Relaxed structures from a DFT study of an O vacancy in amorphous In-Ga-Zn oxide (In:Ga:Zn = 4:2:3)

They can include metastable forms and reference structures, such as a clean host or a free molecule. Learned potentials proposed many of the starting structures, and made any amorphous part.

A periodic cell (Ga16In32O95Zn24, charge +2), relaxed in r2SCAN:
167
Lattice="13.0345 0 0 0 13.0345 0 0 0 13.0345" pbc="T T T"
In 12.522 6.298 0.326
O 10.831 7.624 0.34
O 0.315 1.069 0.483
In 8.172 4.084 0.453
O 5.272 9.485 0.511
O 12.833 4.266 0.624
O 5.813 0.139 0.697
O 7.882 8.483 0.769
O 8.219 11.468 0.786
In 3.247 5.561 0.909
O 6.254 3.263 0.985
Zn 9.152 6.92 0.957
O 12.569 10.691 1.338
In 6.172 11.224 1.441
O 8.363 1.336 1.548
Zn 1.77 8.464 1.486
Zn 11.498 9.085 1.548
In 11.94 12.736 1.509
O 3.18 0.873 1.615
Ga 6.564 1.517 1.627
Ga 1.438 1.125 1.936
O 12.994 7.674 1.919
O 11.393 2.352 2.002
O 8.794 5.302 2.12
O 2.984 7.179 2.234
O 2.146 10.203 2.202
O 3.485 4.261 2.488
Zn 12.74 3.581 2.639
Zn 5.275 3.789 2.61
Zn 9.164 11.367 2.566
Zn 7.981 8.891 2.684
O 9.952 9.468 2.695
In 9.754 1.705 3.048
O 0.53 12.802 2.957
O 4.902 11.727 3.149
O 10.469 12.688 3.075
O 1.179 2.409 3.201
O 7.401 10.698 3.17
Ga 0.815 10.973 3.195
Zn 4.182 0.552 3.279
O 5.741 1.797 3.272
Zn 3.597 10.32 3.428
Ga 7.841 5.54 3.665
O 7.394 7.397 3.679
In 0.1 6.882 3.838
O 0.462 4.876 3.963
Ga 3.277 7.457 3.995
O 6.26 4.662 4.055
In 2.478 3.895 4.218
O 8.545 2.975 4.32
O 4.431 8.822 4.381
O 12.68 10.106 4.376
In 10.726 9.375 4.638
Zn 6.181 11.124 4.588
O 2.176 10.97 4.738
O 3.043 0.883 4.799
Zn 1.025 1.13 4.79
O 11.444 7.407 4.828
O 1.594 7.932 4.75
O 10.955 1.823 4.854
In 6.504 2.592 5.109
O 3.307 5.939 5.051
O 4.25 3.319 5.428
O 8.52 5.805 5.396
O 9.947 11.143 5.413
In 11.22 12.814 5.384
Ga 9.98 3.253 5.48
O 11.068 4.736 5.525
Ga 7.577 7.785 5.487
Zn 3.255 12.206 5.691
O 6.973 9.616 5.808
O 1.403 2.982 5.866
In 5.103 5.243 5.885
Ga 10.241 6.465 5.865
In 1.127 9.617 5.917
O 9.309 8.353 5.96
O 0.145 12.975 6.014
O 6.946 0.875 6.23
O 5.024 11.411 6.195
In 12.996 4.404 6.254
In 4.967 9.173 6.409
O 6.1 7.102 6.476
Zn 2.446 6.804 6.744
In 3.162 2.062 6.783
O 6.52 3.912 6.84
In 8.574 10.546 6.823
O 2.928 8.78 7.012
O 0.697 6.138 7.124
O 9.33 3.239 7.223
O 10.335 0.23 7.26
Zn 8.205 5.012 7.273
O 2.969 0.024 7.427
In 8.502 1.139 7.638
O 0.285 10.39 7.638
O 9.822 6.278 7.673
In 5.597 12.87 7.656
O 3.946 5.897 7.797
In 1.08 12.338 7.909
O 4.901 1.842 8.103
O 7.747 12.092 8.139
O 12.274 3.985 8.278
O 5.302 8.889 8.534
O 9.139 9.608 8.546
O 2.376 2.796 8.635
Ga 6.081 3.321 8.6
Ga 9.877 7.896 8.589
Ga 10.532 3.625 8.668
In 5.642 6.742 8.698
Ga 11.269 0.433 8.841
O 7.112 5.318 8.879
O 11.709 7.985 8.941
O 0.027 0.728 9.036
Zn 3.054 4.641 9.011
In 0.016 6.279 9.145
In 3.066 9.208 9.076
O 7.348 2.051 9.181
Zn 0.523 2.76 9.238
Zn 0.017 9.421 9.28
O 10.323 1.894 9.407
O 2.297 11.123 9.383
O 1.513 7.933 9.547
O 5.149 12.393 9.676
Zn 3.773 2.003 9.823
O 4.802 4.037 9.802
In 8.734 11.278 9.916
O 10.685 12.06 9.852
O 9.633 4.337 10.039
O 1.425 4.952 9.963
O 9.32 7.494 10.328
Ga 5.994 9.272 10.273
Ga 3.442 12.114 10.378
Zn 6.393 0.565 10.629
In 8.22 5.742 10.615
O 6.311 7.456 10.677
In 8.781 2.446 10.785
O 4.231 9.395 10.831
O 2.658 0.729 10.923
O 7.258 10.309 11.022
O 8.212 0.295 11.156
O 0.064 2.608 11.244
O 12.393 6.504 11.255
In 11.025 8.212 11.265
O 12.808 9.299 11.253
Zn 0.752 0.717 11.419
O 5.086 1.782 11.422
O 7.296 3.831 11.508
Zn 1.248 7.773 11.472
Ga 11.259 11.743 11.583
O 0.027 11.999 11.645
O 10.114 10.242 11.68
In 5.231 3.894 11.945
In 1.285 4.251 11.901
O 3.643 11.707 12.212
O 9.721 2.947 12.615
O 3.186 3.802 12.596
Ga 3.784 9.913 12.553
Zn 8.444 9.946 12.633
Zn 0.622 10.474 12.633
O 8.029 6.07 12.668
O 2.104 9.159 12.702
O 10.739 0.036 12.84
In 3.95 0.692 12.785
O 1.6 6.275 12.793
In 11.711 2.503 12.945
In 6.298 7.465 12.857
Zn 8.765 0.139 13.027
O 5.088 5.838 13.025

A periodic cell (Ga16In32O95Zn24, charge +2), relaxed in HSE06:
167
Lattice="13.0345 0 0 0 13.0345 0 0 0 13.0345" pbc="T T T"
O 5.106 5.833 0.005
In 12.566 6.303 0.315
O 10.844 7.571 0.321
In 8.189 4.07 0.437
O 5.274 9.518 0.511
O 0.153 1.093 0.582
O 12.908 4.294 0.598
O 7.878 8.456 0.745
O 5.755 0.154 0.758
O 8.168 11.443 0.775
In 3.265 5.586 0.916
Zn 9.152 6.897 0.927
O 6.28 3.267 1
O 12.497 10.611 1.183
Zn 1.759 8.497 1.509
Zn 11.467 9.042 1.526
In 6.147 11.237 1.454
In 11.933 12.588 1.462
O 3.087 0.872 1.598
O 8.349 1.294 1.574
Ga 6.562 1.525 1.647
O 12.995 7.652 1.923
Ga 1.353 1.125 1.968
O 11.223 2.722 2.034
O 8.741 5.311 2.096
O 2.989 7.201 2.243
O 2.105 10.214 2.275
O 3.482 4.291 2.502
Zn 9.145 11.378 2.546
Zn 5.272 3.794 2.614
Zn 12.717 3.65 2.717
Zn 7.964 8.901 2.657
O 9.945 9.471 2.694
In 9.772 1.71 3.024
O 10.474 12.701 3.025
O 0.484 12.762 2.951
Zn 4.148 0.571 3.244
O 1.132 2.42 3.227
O 7.386 10.706 3.165
O 4.886 11.736 3.17
O 5.724 1.811 3.284
Zn 3.604 10.315 3.442
Ga 0.886 11.015 3.366
Ga 7.818 5.562 3.647
O 7.376 7.411 3.668
In 0.109 6.908 3.843
O 0.5 4.92 4.005
Ga 3.284 7.456 4.004
O 6.262 4.658 4.065
In 2.483 3.902 4.226
O 8.549 2.933 4.329
O 4.426 8.826 4.404
O 12.701 10.085 4.42
In 10.734 9.379 4.618
Zn 6.178 11.134 4.594
O 3.028 0.892 4.79
Zn 1.017 1.179 4.843
O 10.954 1.803 4.839
O 11.447 7.411 4.815
O 1.603 7.926 4.768
O 2.198 10.964 4.823
In 6.527 2.591 5.106
O 3.335 5.951 5.066
O 4.237 3.33 5.441
O 8.528 5.802 5.363
O 9.969 11.143 5.406
In 11.21 12.823 5.389
Ga 9.992 3.244 5.46
O 11.084 4.725 5.515
Ga 7.57 7.797 5.468
Zn 3.289 12.245 5.715
Ga 10.239 6.458 5.829
O 6.968 9.625 5.813
O 1.406 3.009 5.878
In 5.115 5.237 5.889
O 9.301 8.366 5.905
In 1.147 9.578 5.96
O 0.126 12.973 6.008
O 6.969 0.89 6.244
O 5.038 11.426 6.224
In 13.002 4.425 6.274
In 4.974 9.182 6.417
O 6.111 7.102 6.466
In 3.164 2.076 6.791
O 6.517 3.908 6.842
Zn 2.481 6.784 6.764
In 8.596 10.521 6.796
O 2.948 8.771 7.028
O 9.346 3.236 7.203
O 0.73 6.124 7.159
O 10.343 0.225 7.263
Zn 8.21 5.011 7.255
O 2.913 0.061 7.423
In 8.526 1.141 7.637
O 9.819 6.29 7.629
O 0.305 10.39 7.642
In 5.657 12.871 7.664
O 3.982 5.889 7.818
In 1.062 12.343 7.896
O 4.903 1.817 8.089
O 7.778 12.065 8.114
O 12.273 3.957 8.266
O 5.306 8.884 8.53
O 9.172 9.581 8.506
O 2.39 2.803 8.639
Ga 6.077 3.284 8.584
Ga 9.906 7.871 8.581
Ga 10.536 3.598 8.654
In 5.672 6.756 8.681
Ga 11.26 0.415 8.852
O 7.134 5.351 8.869
O 11.734 7.954 8.923
Zn 3.083 4.635 9.034
O 0.017 0.71 9.053
In 3.073 9.225 9.076
O 7.359 2.043 9.16
In 0.063 6.294 9.169
Zn 0.54 2.8 9.259
Zn 0.013 9.406 9.266
O 10.301 1.873 9.386
O 2.318 11.133 9.363
O 1.546 7.938 9.554
O 5.148 12.412 9.661
Zn 3.776 1.988 9.824
O 4.828 3.999 9.806
In 8.753 11.222 9.871
O 10.666 12.046 9.857
O 9.641 4.307 10.025
O 1.435 4.934 9.975
O 9.355 7.46 10.31
Ga 5.985 9.27 10.268
Ga 3.445 12.129 10.366
In 8.252 5.713 10.592
Zn 6.379 0.562 10.655
O 6.296 7.468 10.676
In 8.783 2.425 10.783
O 4.23 9.409 10.821
O 2.642 0.724 10.925
O 7.266 10.308 10.974
O 8.193 0.326 11.173
O 12.805 9.294 11.22
Zn 0.698 0.717 11.312
O 0.081 2.614 11.275
O 12.426 6.516 11.255
In 11.039 8.189 11.262
O 5.063 1.768 11.454
O 7.301 3.805 11.508
Zn 1.28 7.794 11.479
O 10.098 10.192 11.643
Ga 11.232 11.702 11.589
O 13.029 12.02 11.648
In 1.317 4.251 11.916
In 5.245 3.879 11.951
O 3.66 11.717 12.192
Ga 3.798 9.927 12.544
O 9.728 2.929 12.601
O 3.213 3.836 12.602
O 8.045 6.044 12.625
Zn 8.42 9.945 12.61
Zn 0.619 10.47 12.583
O 2.119 9.185 12.721
In 3.915 0.684 12.799
O 1.636 6.294 12.788
In 6.324 7.428 12.83
O 10.684 12.964 12.862
Zn 8.742 0.119 13.032
In 11.717 2.581 13.017

A periodic cell (Ga16In32O95Zn24, charge +2), relaxed in r2SCAN:
167
Lattice="13.0345 0 0 0 13.0345 0 0 0 13.0345" pbc="T T T"
Zn 8.785 0.032 0.005
In 11.679 2.683 0.057
O 5.106 5.798 0.051
In 12.545 6.412 0.228
O 10.798 7.686 0.248
In 8.182 4.14 0.448
O 12.807 4.407 0.376
O 5.223 9.498 0.547
O 0.091 1.233 0.667
O 5.72 0.169 0.759
O 8.117 11.414 0.839
O 7.797 8.46 0.853
O 6.306 3.259 1.019
In 3.263 5.52 0.98
Zn 9.148 6.98 0.96
In 12.021 12.519 1.341
Zn 1.689 8.528 1.397
In 6.098 11.255 1.516
O 8.352 1.183 1.572
Zn 11.416 9.024 1.593
O 3.065 0.957 1.678
Ga 6.582 1.504 1.655
O 12.506 10.55 1.668
O 12.966 7.639 1.915
Ga 1.314 1.157 2.034
O 11.106 2.934 2.109
O 8.687 5.409 2.109
O 2.914 7.206 2.213
O 2.163 10.151 2.242
O 3.505 4.209 2.53
Zn 5.312 3.771 2.648
Zn 9.162 11.346 2.587
Zn 7.891 8.925 2.76
O 9.875 9.391 2.783
In 9.779 1.638 2.995
O 10.516 12.655 3.017
O 0.504 12.751 2.962
Ga 0.725 10.886 3.148
Zn 12.508 3.544 3.16
O 4.869 11.757 3.227
Zn 4.134 0.579 3.295
O 5.731 1.791 3.296
O 1.075 2.421 3.328
O 7.374 10.742 3.252
Zn 3.573 10.336 3.487
Ga 7.809 5.621 3.693
In 0.113 6.9 3.843
O 7.447 7.467 3.862
Ga 3.274 7.48 3.967
O 6.283 4.665 4.089
O 0.518 4.911 4.106
In 2.495 3.888 4.268
O 8.536 2.788 4.357
O 4.446 8.822 4.411
O 12.668 10.016 4.468
In 10.723 9.281 4.696
Zn 6.202 11.174 4.672
O 11.048 1.753 4.785
O 11.35 7.291 4.771
O 1.606 7.902 4.81
O 2.154 10.979 4.764
O 3.056 0.863 4.882
Zn 1.039 1.11 4.859
O 3.357 5.952 5.019
In 6.511 2.54 5.144
In 11.242 12.744 5.322
O 11.142 4.545 5.381
O 8.552 5.746 5.415
O 9.959 11.059 5.409
Ga 9.993 3.099 5.463
O 4.268 3.297 5.46
Ga 7.648 7.772 5.68
Zn 3.259 12.166 5.739
Ga 10.324 6.197 5.842
O 1.457 2.966 5.928
In 5.11 5.228 5.905
In 1.129 9.633 5.945
O 7.093 9.609 5.973
O 0.123 12.995 6.056
O 5.046 11.383 6.248
O 6.94 0.832 6.309
In 0.004 4.366 6.336
O 9.378 8.193 6.377
In 5.011 9.146 6.431
O 6.113 7.081 6.545
Zn 2.472 6.827 6.696
In 3.175 2.032 6.832
O 6.497 3.871 6.878
O 2.913 8.849 7.021
In 8.678 10.626 6.957
O 10.329 0.139 7.229
O 9.295 3.187 7.175
O 0.756 6.108 7.153
Zn 8.174 4.944 7.25
O 2.968 12.977 7.514
O 0.249 10.481 7.621
In 8.524 1.135 7.706
O 10.012 5.923 7.667
In 5.612 12.848 7.715
O 3.922 5.864 7.776
In 1.036 12.386 7.926
O 4.872 1.812 8.161
O 12.23 3.723 8.166
O 7.76 12.074 8.244
Ga 9.954 7.771 8.298
Ga 6.041 3.293 8.631
Ga 10.479 3.699 8.606
O 11.768 7.982 8.617
O 5.246 8.865 8.553
O 9.734 9.813 8.559
O 2.365 2.793 8.682
Ga 11.251 0.463 8.82
In 5.571 6.697 8.764
Zn 11.846 9.971 8.788
O 7.143 5.366 8.866
Zn 2.976 4.664 9.012
O 0.006 0.709 9.121
In 0.18 6.553 9.141
In 3.007 9.3 9.064
O 7.307 2.044 9.234
O 10.177 1.866 9.294
Zn 0.495 2.784 9.287
O 1.92 7.694 9.623
O 2.117 11.12 9.712
O 5.125 12.374 9.721
O 4.792 4.1 9.809
Zn 3.732 2.014 9.877
O 10.77 12.072 9.864
O 1.299 4.928 9.965
In 8.781 11.332 10.037
O 9.703 4.301 10.11
O 9.364 7.485 10.06
Ga 5.927 9.29 10.275
Ga 3.455 12.148 10.476
In 8.286 5.749 10.564
Zn 6.371 0.568 10.678
O 6.214 7.475 10.713
O 12.318 9.928 10.731
In 8.783 2.425 10.809
O 4.196 9.568 10.823
O 2.62 0.753 10.983
O 7.246 10.27 10.979
O 8.194 0.255 11.174
O 12.598 7.013 11.235
In 10.937 8.351 11.159
O 0.037 2.577 11.27
Zn 0.666 0.74 11.421
O 5.062 1.786 11.445
Zn 1.027 10.511 11.421
O 7.308 3.853 11.512
Zn 1.663 7.558 11.467
Ga 11.394 11.52 11.546
O 9.929 10.221 11.687
In 1.31 4.184 11.91
In 5.247 3.893 11.953
O 0.1 12.068 12.043
O 3.612 11.765 12.314
O 2.037 9.195 12.539
O 3.209 3.749 12.624
O 8.095 6.126 12.597
Ga 3.758 9.96 12.593
O 9.667 2.864 12.669
Zn 8.302 9.919 12.674
O 1.682 6.224 12.827
O 10.687 12.786 12.816
In 3.875 0.781 12.861
In 6.283 7.438 12.863

A periodic cell (Ga16In32O95Zn24, charge +2), relaxed in HSE06:
167
Lattice="13.0345 0 0 0 13.0345 0 0 0 13.0345" pbc="T T T"
Zn 8.776 0.021 0.01
O 5.119 5.79 0.039
In 11.678 2.71 0.074
In 12.566 6.425 0.235
O 12.798 4.426 0.34
O 10.814 7.673 0.264
In 8.176 4.13 0.436
O 5.227 9.533 0.543
O 0.023 1.235 0.706
O 5.7 0.172 0.801
O 7.793 8.437 0.824
O 8.092 11.409 0.843
Zn 9.151 6.962 0.94
O 6.314 3.262 1.031
In 3.287 5.526 0.978
Zn 1.718 8.514 1.406
In 11.985 12.527 1.371
In 6.085 11.258 1.528
O 8.347 1.194 1.576
Zn 11.419 9.016 1.617
O 3.037 0.957 1.651
Ga 6.579 1.512 1.666
O 12.477 10.568 1.679
O 12.979 7.628 1.929
Ga 1.29 1.155 2.025
O 11.09 2.968 2.121
O 8.654 5.402 2.093
O 2.956 7.206 2.219
O 2.137 10.136 2.271
O 3.506 4.231 2.541
Zn 9.145 11.346 2.591
Zn 5.31 3.772 2.662
Zn 7.886 8.917 2.733
O 9.871 9.393 2.799
In 9.768 1.665 2.99
O 0.499 12.747 2.963
O 10.483 12.678 3.027
Ga 0.698 10.881 3.146
Zn 12.505 3.539 3.186
O 7.357 10.728 3.24
O 4.86 11.754 3.235
Zn 4.125 0.584 3.272
O 5.732 1.799 3.308
O 1.076 2.425 3.317
Zn 3.549 10.348 3.503
Ga 7.801 5.623 3.689
In 0.109 6.909 3.859
O 7.444 7.465 3.851
Ga 3.28 7.475 3.977
O 6.284 4.665 4.106
O 0.518 4.926 4.117
In 2.49 3.894 4.268
O 8.53 2.791 4.367
O 4.428 8.833 4.43
O 12.68 9.966 4.459
In 10.723 9.288 4.702
Zn 6.186 11.155 4.667
Zn 1.047 1.093 4.838
O 11.021 1.764 4.778
O 11.349 7.298 4.776
O 1.611 7.886 4.824
O 2.146 10.991 4.79
O 3.058 0.868 4.872
O 3.373 5.956 5.034
In 6.513 2.55 5.151
In 11.204 12.775 5.331
O 11.152 4.543 5.404
O 8.562 5.747 5.399
O 9.982 11.062 5.438
Ga 9.985 3.112 5.468
O 4.262 3.306 5.475
Ga 7.639 7.788 5.66
Zn 3.266 12.181 5.748
Ga 10.325 6.196 5.829
O 1.455 2.974 5.914
In 5.112 5.226 5.917
In 1.142 9.626 5.936
O 7.071 9.621 5.967
O 0.084 13.008 6.032
O 6.952 0.856 6.321
O 9.355 8.244 6.347
O 5.043 11.393 6.266
In 0.013 4.364 6.352
In 5.001 9.154 6.435
O 6.114 7.088 6.527
Zn 2.487 6.819 6.707
In 3.16 2.031 6.821
O 6.494 3.877 6.897
O 2.916 8.848 7.035
In 8.687 10.572 6.95
O 10.333 0.175 7.239
O 9.302 3.187 7.184
O 0.787 6.073 7.189
Zn 8.181 4.958 7.259
O 2.903 13 7.501
O 9.997 5.974 7.643
O 0.254 10.488 7.595
In 8.527 1.129 7.706
In 5.654 12.834 7.709
O 3.956 5.874 7.799
In 0.994 12.401 7.878
O 4.86 1.768 8.133
O 12.227 3.697 8.162
O 7.786 12.048 8.221
Ga 9.981 7.779 8.305
O 5.258 8.876 8.545
Ga 6.016 3.228 8.605
Ga 10.487 3.639 8.617
O 11.803 7.964 8.584
O 9.744 9.79 8.556
O 2.371 2.809 8.666
In 5.606 6.735 8.74
Ga 11.239 0.452 8.84
Zn 11.895 9.932 8.794
O 7.177 5.448 8.865
Zn 2.995 4.668 9.02
O 13.027 0.694 9.119
In 3.007 9.301 9.066
O 7.306 2.023 9.221
In 0.21 6.568 9.158
O 10.164 1.848 9.316
Zn 0.51 2.807 9.297
O 1.931 7.706 9.642
O 2.124 11.104 9.708
O 5.124 12.376 9.697
O 4.805 4.035 9.8
Zn 3.727 2.005 9.867
O 10.753 12.067 9.878
O 1.313 4.94 9.982
In 8.792 11.314 10.019
O 9.697 4.277 10.092
O 9.422 7.469 10.074
Ga 5.926 9.304 10.27
In 8.328 5.742 10.546
Ga 3.453 12.146 10.451
Zn 6.362 0.554 10.682
O 6.2 7.502 10.714
O 12.314 9.918 10.74
In 8.768 2.416 10.817
O 4.201 9.585 10.808
O 2.628 0.744 10.966
O 7.254 10.281 10.95
O 8.186 0.265 11.181
O 12.611 7.028 11.249
In 10.946 8.35 11.192
Zn 0.66 0.728 11.349
O 0.065 2.58 11.281
Zn 1.029 10.524 11.419
O 5.055 1.768 11.468
O 7.305 3.834 11.515
Zn 1.675 7.566 11.487
Ga 11.385 11.509 11.555
O 9.925 10.202 11.685
In 5.25 3.875 11.944
In 1.317 4.195 11.917
O 0.088 12.08 12.015
O 3.617 11.768 12.288
O 2.055 9.208 12.544
O 3.217 3.787 12.611
O 8.111 6.103 12.566
Ga 3.772 9.97 12.577
O 9.677 2.879 12.66
Zn 8.284 9.931 12.664
In 6.309 7.401 12.833
O 10.669 12.729 12.841
In 3.874 0.753 12.858
O 1.694 6.232 12.851

A periodic cell (Ga16In32O95Zn24, charge +2), relaxed in r2SCAN:
167
Lattice="13.0345 0 0 0 13.0345 0 0 0 13.0345" pbc="T T T"
In 12.53 6.396 0.167
O 10.774 7.703 0.348
In 8.239 4.137 0.423
O 12.831 4.347 0.487
O 0.169 1.244 0.594
O 5.788 0.276 0.8
In 3.24 5.523 0.926
O 7.684 8.48 0.853
O 8.17 11.552 0.908
O 6.285 3.402 0.975
Zn 9.115 7.039 1.07
O 8.402 1.549 1.348
Zn 1.763 8.5 1.352
In 12.033 12.581 1.35
O 4.875 9.916 1.483
O 3.093 0.905 1.647
Ga 6.608 1.676 1.598
Zn 11.442 9.066 1.586
In 6.189 11.477 1.733
O 13.022 7.687 1.8
O 12.439 10.639 1.785
O 11.103 2.899 1.933
Ga 1.357 1.199 1.979
O 8.645 5.405 2.12
O 2.963 7.165 2.225
O 2.113 10.117 2.264
O 3.529 4.156 2.459
Zn 12.623 3.761 2.631
Zn 5.371 3.948 2.645
Zn 7.834 8.955 2.747
Zn 9.229 11.342 2.663
O 9.854 9.417 2.752
In 9.767 1.738 2.931
O 0.55 12.816 2.961
O 10.499 12.776 2.982
O 5.726 1.925 3.234
O 1.06 2.51 3.225
Zn 3.753 10.311 3.221
Ga 0.759 10.911 3.199
Zn 4.155 0.704 3.278
O 7.429 10.786 3.349
O 4.906 11.952 3.463
O 0.439 5.044 3.842
Ga 7.845 5.599 3.75
In 0.118 7.085 3.773
O 7.549 7.455 3.899
Ga 3.388 7.47 3.974
In 2.332 4.134 4.079
O 8.445 2.885 4.175
O 6.264 4.708 4.197
O 12.783 9.788 4.429
O 4.429 8.885 4.483
O 11.311 7.299 4.614
Zn 1.093 1.139 4.689
In 10.742 9.313 4.66
O 2.137 11.064 4.722
O 10.845 1.924 4.787
Zn 6.202 11.234 4.78
O 3.113 1.074 4.888
O 3.506 5.842 4.92
O 1.707 7.764 4.872
In 6.583 2.478 5.055
In 11.12 12.943 5.248
Ga 9.842 3.421 5.325
O 9.99 11.156 5.277
O 8.735 5.364 5.355
O 11.192 4.671 5.553
Ga 7.589 8.056 5.641
Zn 3.307 12.239 5.626
Ga 10.282 6.36 5.813
O 0.018 0.174 5.899
O 1.705 3.262 5.876
In 1.307 9.595 5.907
O 7.076 9.826 6.01
In 5.255 5.396 6.055
O 9.388 8.258 6.115
O 6.929 0.791 6.247
In 0.012 4.37 6.348
O 4.958 11.4 6.336
O 5.108 3.271 6.374
O 6.132 7.293 6.501
Zn 2.421 6.743 6.616
In 4.995 9.191 6.581
In 3.197 2.048 6.856
In 8.734 10.864 6.879
O 9.21 3.153 7.066
O 2.938 8.703 7.062
O 10.243 0.03 7.238
O 0.755 6.043 7.276
O 2.825 13.01 7.405
Zn 8.358 5.032 7.506
O 9.875 6.22 7.638
O 0.4 10.495 7.554
In 8.476 1.142 7.655
O 3.797 5.737 7.654
In 0.893 12.476 7.66
In 5.628 12.754 7.779
O 6.536 4.897 7.97
O 12.211 3.687 8.19
O 4.731 1.612 8.313
Ga 9.929 7.998 8.334
O 7.739 12.166 8.271
Ga 5.803 3.174 8.433
Ga 10.459 3.501 8.486
O 11.755 8.038 8.504
O 9.3 9.765 8.492
O 2.273 2.724 8.71
Ga 11.148 0.354 8.849
O 5.16 9.259 8.76
Zn 2.738 4.64 8.876
O 12.935 0.645 9.022
O 7.188 2.062 9.081
In 3.061 8.906 9.143
Zn 12.888 9.507 9.086
In 5.183 6.155 9.221
In 13.012 6.479 9.236
O 10.122 1.831 9.291
Zn 0.403 2.619 9.284
O 9.214 4.326 9.53
O 4.7 4.086 9.781
O 1.209 8.138 9.766
O 5.142 12.309 9.769
Zn 3.593 1.902 9.944
O 1.244 4.974 10.013
O 2.333 10.721 9.956
In 8.765 11.232 10.008
O 10.683 12.049 9.96
O 9.402 7.575 10.101
O 3.682 7.169 10.17
Ga 6.113 9.038 10.298
O 6.628 7.133 10.399
Ga 3.497 11.982 10.496
In 8.387 5.859 10.604
Zn 6.315 0.523 10.689
In 8.586 2.491 10.686
O 12.354 9.852 10.936
O 2.611 0.562 11.048
O 7.327 10.188 11.001
O 8.135 0.388 11.189
O 12.085 6.617 11.183
O 0.04 2.51 11.25
In 10.887 8.368 11.295
O 5.005 1.773 11.449
O 7.248 3.992 11.438
Zn 2.203 7.384 11.359
Zn 0.713 0.682 11.62
Zn 1.133 10.358 11.61
Ga 11.42 11.502 11.586
O 9.953 10.271 11.845
In 1.269 4.162 11.908
O 5.167 8.853 11.904
In 5.197 3.855 11.957
O 0.138 11.97 12.121
O 9.746 3.188 12.32
O 3.919 11.611 12.284
O 3.156 3.744 12.619
O 8.191 6.143 12.633
O 2.326 9.093 12.558
In 6.333 7.31 12.722
O 1.631 6.222 12.763
Zn 8.255 9.997 12.763
O 10.764 12.998 12.779
In 3.933 0.63 12.859
In 11.628 2.607 12.942
Ga 4.008 9.883 12.92
Zn 8.828 0.105 12.999
O 5.082 5.75 13.028
